Relaxed crystal structures

GaAl5 (P63/mmc), relaxed in r2SCAN:
{"group": "P6_3/mmc", "cell": {"a": 2.835, "c": 27.743}, "sites": [["Al", "2a", 0, 0, 0], ["Ga", "2b", 0, 0, 0.25], ["Al", "4f", "1/3", "2/3", 0.083], ["Al", "4f", "1/3", "2/3", 0.6658]]}

Al (P63/mmc), relaxed in r2SCAN:
{"group": "P6_3/mmc", "cell": {"a": 2.825, "c": 27.672}, "sites": [["Al", "2a", 0, 0, 0], ["Al", "2b", 0, 0, 0.25], ["Al", "4f", "1/3", "2/3", 0.0831], ["Al", "4f", "1/3", "2/3", 0.6662]]}

ZnAl5 (P63/mmc), relaxed in r2SCAN:
{"group": "P6_3/mmc", "cell": {"a": 2.827, "c": 27.202}, "sites": [["Al", "2a", 0, 0, 0], ["Zn", "2b", 0, 0, 0.25], ["Al", "4f", "1/3", "2/3", 0.0845], ["Al", "4f", "1/3", "2/3", 0.6686]]}

AgAl5 (P63/mmc), relaxed in r2SCAN:
{"group": "P6_3/mmc", "cell": {"a": 2.863, "c": 27.32}, "sites": [["Al", "2a", 0, 0, 0], ["Ag", "2b", 0, 0, 0.25], ["Al", "4f", "1/3", "2/3", 0.0836], ["Al", "4f", "1/3", "2/3", 0.6665]]}

MgAl5 (P63/mmc), relaxed in r2SCAN:
{"group": "P6_3/mmc", "cell": {"a": 2.88, "c": 28.182}, "sites": [["Al", "2a", 0, 0, 0], ["Mg", "2b", 0, 0, 0.25], ["Al", "4f", "1/3", "2/3", 0.0806], ["Al", "4f", "1/3", "2/3", 0.6617]]}

ZnAl5 (P63/mmc), relaxed in PBEsol:
{"group": "P6_3/mmc", "cell": {"a": 2.84, "c": 27.258}, "sites": [["Zn", "2a", 0, 0, 0], ["Al", "2b", 0, 0, 0.25], ["Al", "4f", "1/3", "2/3", 0.0809], ["Al", "4f", "1/3", "2/3", 0.6649]]}

AgZnAl4 (P63/mmc), relaxed in r2SCAN:
{"group": "P6_3/mmc", "cell": {"a": 2.885, "c": 26.525}, "sites": [["Zn", "2a", 0, 0, 0], ["Ag", "2b", 0, 0, 0.25], ["Al", "4f", "1/3", "2/3", 0.0811], ["Al", "4f", "1/3", "2/3", 0.6651]]}
